Relaxed crystal structures

Au2MoO4(CO2) (I4/mcm), relaxed in r2SCAN+rVV10:
{"group": "I4/mcm", "cell": {"a": 6.146, "c": 16.298}, "sites": [["Au", "8f", 0, 0, 0.1595], ["Mo", "4b", 0, 0.5, 0.25], ["C", "4d", 0, 0.5, 0], ["O", "8h", 0.1337, 0.6337, 0], ["O", "16l", 0.161, 0.661, 0.1809]]}

Au2MoO4(CO2) (I-42m), relaxed in r2SCAN+rVV10:
{"group": "I-42m", "cell": {"a": 7.319, "c": 12.091}, "sites": [["Mo", "4d", 0, 0.5, 0.25], ["Au", "8f", 0.2859, 0, 0], ["O", "16j", 0.3012, 0.0161, 0.1661], ["C", "4e", 0, 0, 0.375], ["O", "8i", 0.1122, 0.1122, 0.3772]]}

Au2MoO4(CO2) (P-1), relaxed in r2SCAN+rVV10:
{"group": "P-1", "cell": {"a": 4.008, "b": 3.722, "c": 80.115, "alpha": 90.02, "beta": 93.98, "gamma": 90.05}, "sites": [["Au", "2i", 0.0188, 0.7501, 0.0141], ["Au", "2i", 0.519, 0.2501, 0.0141], ["Au", "2i", 0.056, 0.2503, 0.0423], ["Au", "2i", 0.5561, 0.7503, 0.0424], ["Au", "2i", 0.0906, 0.7506, 0.0704], ["Au", "2i", 0.5907, 0.2506, 0.0706], ["Au", "2i", 0.1229, 0.2508, 0.0984], ["Au", "2i", 0.6216, 0.7509, 0.0985], ["O", "2i", 0.7856, 0.7473, 0.1302], ["Mo", "2i", 0.7583, 0.7474, 0.1512], ["O", "2i", 0.3261, 0.7473, 0.153], ["O", "2i", -0.164, 0.2475, 0.1576], ["O", "2i", -0.1084, 0.7477, 0.1795], ["O", "2i", 0.4072, 0.2479, 0.1838], ["Mo", "2i", -0.0196, 0.2478, 0.186], ["O", "2i", -0.0459, 0.248, 0.2068], ["O", "2i", 0.4647, 0.748, 0.2145], ["Mo", "2i", 0.5482, 0.7482, 0.2352], ["O", "2i", -0.0192, 0.7483, 0.2375], ["O", "2i", 0.4745, 0.2482, 0.2416], ["O", "2i", 0.4891, 0.7485, 0.2638], ["O", "2i", 0.9827, 0.2484, 0.268], ["Mo", "2i", 0.4161, 0.2488, 0.2702], ["O", "2i", 0.4994, 0.2472, 0.2909], ["O", "2i", 1.0148, 0.7393, 0.3064], ["C", "2i", 0.1831, 0.8962, 0.3163], ["O", "2i", 0.3516, 0.0527, 0.3261], ["O", "2i", 0.8832, 0.5603, 0.345], ["C", "2i", 0.7252, 0.3977, 0.3539], ["O", "2i", 0.5671, 0.2351, 0.3629], ["O", "2i", 1.0939, 0.7339, 0.3828], ["C", "2i", 0.2791, 0.8984, 0.3915], ["O", "2i", 0.4643, 0.0629, 0.4003], ["O", "2i", 0.9937, 0.5652, 0.4205], ["C", "2i", 0.8307, 0.3998, 0.4292], ["O", "2i", 0.6684, 0.2351, 0.4379], ["O", "2i", 1.199, 0.7734, 0.458], ["O", "2i", 0.4579, 0.738, 0.4664], ["O", "2i", 0.7349, 0.2496, 0.4927], ["O", "2i", -0.0164, 0.2509, 0.4851]]}

Au2MoO4(CO2) (P-1), relaxed in r2SCAN+rVV10:
{"group": "P-1", "cell": {"a": 3.969, "b": 3.89, "c": 78.814, "alpha": 91.11, "beta": 90.1, "gamma": 89.45}, "sites": [["Au", "2i", 0.0021, 0.7522, 0.014], ["Au", "2i", 0.5052, 0.2519, 0.014], ["Au", "2i", 0.0113, 0.2575, 0.0419], ["Au", "2i", 0.5077, 0.7561, 0.042], ["Au", "2i", 0.0071, 0.767, 0.0696], ["Au", "2i", 0.5101, 0.2665, 0.07], ["Au", "2i", -0.0284, 0.2804, 0.0976], ["Au", "2i", 0.4984, 0.8093, 0.0972], ["O", "2i", 0.2957, 0.4916, 0.1156], ["Mo", "2i", 0.3709, 0.5828, 0.1406], ["O", "2i", 0.8066, 0.5397, 0.1391], ["O", "2i", 0.3151, 0.0287, 0.1389], ["O", "2i", 0.3012, 0.5267, 0.1626], ["Mo", "2i", 0.214, 0.4577, 0.1878], ["O", "2i", 0.7807, 0.5022, 0.1862], ["O", "2i", 0.2705, 0.0128, 0.186], ["O", "2i", 0.2856, 0.5319, 0.2098], ["Mo", "2i", 0.3746, 0.6202, 0.235], ["O", "2i", 0.8085, 0.5752, 0.2335], ["O", "2i", 0.3181, 0.065, 0.2333], ["O", "2i", 0.3034, 0.5621, 0.257], ["Mo", "2i", 0.2167, 0.5022, 0.2832], ["O", "2i", 0.7763, 0.5358, 0.281], ["O", "2i", 0.2739, 0.0404, 0.2809], ["O", "2i", 0.2791, 0.563, 0.3044], ["O", "2i", 0.7687, 0.0616, 0.3185], ["C", "2i", 0.913, 0.2169, 0.3288], ["O", "2i", 0.0566, 0.371, 0.3393], ["O", "2i", 0.5614, 0.8827, 0.3572], ["C", "2i", 0.3999, 0.7265, 0.3665], ["O", "2i", 0.2391, 0.571, 0.3759], ["O", "2i", 0.742, 0.0807, 0.3951], ["C", "2i", 0.907, 0.2465, 0.4042], ["O", "2i", 0.0714, 0.4118, 0.4134], ["O", "2i", 0.5677, 0.9155, 0.4329], ["C", "2i", 0.4023, 0.7556, 0.4419], ["O", "2i", 0.2386, 0.5975, 0.4511], ["O", "2i", 0.7669, 0.1531, 0.4703], ["O", "2i", 0.5779, 0.0466, 0.4809], ["O", "2i", 0.0927, 0.5545, 0.4947]]}

Au2MoO4(CO2) (P-1), relaxed in r2SCAN+rVV10:
{"group": "P-1", "cell": {"a": 5.591, "b": 5.561, "c": 71.708, "alpha": 93.65, "beta": 88.24, "gamma": 84.44}, "sites": [["Au", "1a", 0, 0, 0], ["Au", "1c", 0, 0.5, 0], ["Au", "1d", 0.5, 0, 0], ["Au", "1e", 0.5, 0.5, 0], ["Au", "2i", 0.0232, 0.9345, 0.9386], ["Au", "2i", 0.0238, 0.4329, 0.9381], ["Au", "2i", 0.1212, 0.1366, 0.8648], ["Au", "2i", 0.2086, 0.081, 0.0944], ["Au", "2i", 0.2153, 0.5841, 0.0942], ["Au", "2i", 0.2381, 0.2821, 0.0309], ["Au", "2i", 0.2385, 0.7818, 0.0308], ["Au", "2i", 0.2619, 0.2179, 0.9691], ["Au", "2i", 0.2616, 0.7182, 0.9692], ["Au", "2i", 0.2851, 0.9161, 0.9058], ["Au", "2i", 0.2909, 0.4192, 0.9056], ["Au", "2i", 0.3789, 0.3633, 0.1352], ["Au", "2i", 0.4759, 0.0669, 0.0619], ["Au", "2i", 0.4772, 0.5653, 0.0614], ["Mo", "2i", 0.0788, 0.5803, 0.3432], ["Mo", "2i", 0.1427, 0.9686, 0.2132], ["Mo", "2i", 0.2296, 0.8529, 0.7489], ["Mo", "2i", 0.2452, 0.1947, 0.3053], ["Mo", "2i", 0.2558, 0.3058, 0.6946], ["Mo", "2i", 0.2706, 0.6473, 0.2511], ["Mo", "2i", 0.3573, 0.5314, 0.7868], ["Mo", "2i", 0.4176, 0.9182, 0.6567], ["C", "2i", 0.0038, 0.9761, 0.3905], ["C", "2i", 0.0186, 0.0311, 0.4653], ["C", "2i", 0.0328, 0.5007, 0.4278], ["C", "2i", 0.2115, 0.3945, 0.1673], ["C", "2i", 0.2885, 0.1055, 0.8327], ["C", "2i", 0.4199, 0.5118, 0.6091], ["C", "2i", 0.4713, 0.9966, 0.5718], ["C", "2i", 0.4955, 0.4734, 0.5346], ["O", "2i", 0.0121, 0.5724, 0.3661], ["O", "2i", 0.0364, 0.9903, 0.3076], ["O", "2i", 0.0369, 0.4958, 0.3125], ["O", "2i", 0.0469, 0.4087, 0.8841], ["O", "2i", 0.0523, 0.8983, 0.8833], ["O", "2i", 0.0646, 0.4381, 0.2491], ["O", "2i", 0.0676, 0.9356, 0.2443], ["O", "2i", 0.0692, 0.129, 0.5974], ["O", "2i", 0.0734, 0.4503, 0.4944], ["O", "2i", 0.0749, 0.0819, 0.3784], ["O", "2i", 0.0834, 0.0908, 0.5254], ["O", "2i", 0.1029, 0.3827, 0.562], ["O", "2i", 0.1198, 0.9181, 0.1902], ["O", "2i", 0.1236, 0.154, 0.4562], ["O", "2i", 0.1244, 0.4103, 0.1829], ["O", "2i", 0.1516, 0.3216, 0.7846], ["O", "2i", 0.1549, 0.8192, 0.7797], ["O", "2i", 0.1693, 0.3837, 0.4176], ["O", "2i", 0.2082, 0.7993, 0.7258], ["O", "2i", 0.2098, 0.217, 0.664], ["O", "2i", 0.2102, 0.2933, 0.7176], ["O", "2i", 0.2122, 0.7115, 0.6594], ["O", "2i", 0.2274, 0.9211, 0.8424], ["O", "2i", 0.2368, 0.3104, 0.8435], ["O", "2i", 0.2628, 0.1896, 0.1565], ["O", "2i", 0.273, 0.5788, 0.1576], ["O", "2i", 0.2862, 0.2071, 0.2823], ["O", "2i", 0.2881, 0.7865, 0.3421], ["O", "2i", 0.2893, 0.2803, 0.3369], ["O", "2i", 0.2935, 0.7006, 0.2742], ["O", "2i", 0.324, 0.6201, 0.5977], ["O", "2i", 0.345, 0.6807, 0.2203], ["O", "2i", 0.3484, 0.1783, 0.2154], ["O", "2i", 0.3671, 0.8758, 0.5617], ["O", "2i", 0.3756, 0.0897, 0.8171], ["O", "2i", 0.3803, 0.5819, 0.8098], ["O", "2i", 0.3851, 0.5922, 0.5246], ["O", "2i", 0.3916, 0.647, 0.4556], ["O", "2i", 0.4237, 0.8827, 0.4183], ["O", "2i", 0.4325, 0.5646, 0.7557], ["O", "2i", 0.4354, 0.0622, 0.7509], ["O", "2i", 0.4355, 0.9648, 0.4941], ["O", "2i", 0.4404, 0.9327, 0.6335], ["O", "2i", 0.4483, 0.6015, 0.1167], ["O", "2i", 0.4526, 0.0911, 0.1159], ["O", "2i", 0.4631, 0.5125, 0.6925], ["O", "2i", 0.4665, 0.0063, 0.6877], ["O", "2i", 0.4842, 0.5964, 0.3795]]}

Au2MoO4(CO2) (P42/nnm), relaxed in r2SCAN+rVV10:
{"group": "P4_2/nnm", "origin": 2, "cell": {"a": 6.216, "c": 11.485}, "sites": [["Au", "4e", 0, 0, 0.5], ["Mo", "2a", 0.25, 0.75, 0.25], ["C", "2b", 0.75, 0.25, 0.25], ["O", "4g", 0.75, 0.25, 0.149], ["O", "8m", 0.0853, 0.9147, 0.3391]]}

Au2MoO4(CO2) (I-4c2), relaxed in r2SCAN+rVV10:
{"group": "I-4c2", "cell": {"a": 6.534, "c": 14.894}, "sites": [["Au", "8f", 0, 0, 0.157], ["Mo", "4c", 0, 0.5, 0.25], ["C", "4d", 0, 0.5, 0], ["O", "8h", 0.1258, 0.6258, 0], ["O", "16i", -0.0661, 0.7006, 0.1743]]}

Au2O (Pn-3m), no spin, relaxed in r2SCAN+rVV10:
{"group": "Pn-3m", "origin": 1, "cell": {"a": 4.702}, "sites": [["O", "2a", 0, 0, 0], ["Au", "4b", 0.25, 0.25, 0.25]]}

Au2O (P4/nmm), no spin, relaxed in r2SCAN+rVV10:
{"group": "P4/nmm", "origin": 2, "cell": {"a": 5.738, "c": 3.007}, "sites": [["Au", "4d", 0, 0, 0], ["O", "2c", 0.25, 0.25, 0.2248]]}

Au2MoO4(CO2) (P-1), relaxed in r2SCAN+rVV10:
{"group": "P-1", "cell": {"a": 5.062, "b": 6.584, "c": 18.037, "alpha": 83.34, "beta": 89.92, "gamma": 73.2}, "sites": [["Au", "2i", 0.1978, 0.0979, 0.2071], ["Au", "2i", 0.227, 0.0437, 0.3717], ["Au", "2i", 0.2557, 0.9865, 0.5404], ["Au", "2i", 0.2846, 0.9334, 0.7058], ["Mo", "2i", 0.2159, 0.567, 0.2727], ["Mo", "2i", 0.2724, 0.4555, 0.6088], ["C", "2i", 0.0621, 0.1705, 0.924], ["C", "2i", 0.505, 0.6541, 0.9236], ["O", "2i", 0.0885, 0.3805, 0.361], ["O", "2i", 0.1452, 0.7869, 0.0452], ["O", "2i", 0.1473, 0.2665, 0.6984], ["O", "2i", 0.1534, 0.4082, 0.206], ["O", "2i", 0.1999, 0.2994, 0.5433], ["O", "2i", 0.2687, 0.1255, 0.8933], ["O", "2i", 0.2485, 0.788, 0.2117], ["O", "2i", 0.313, 0.6722, 0.5476], ["O", "2i", 0.3313, 0.6223, 0.8889], ["O", "2i", 0.3215, 0.3142, 0.0414], ["O", "2i", 0.3628, 0.7124, 0.3638], ["O", "2i", 0.4189, 0.6035, 0.7006]]}
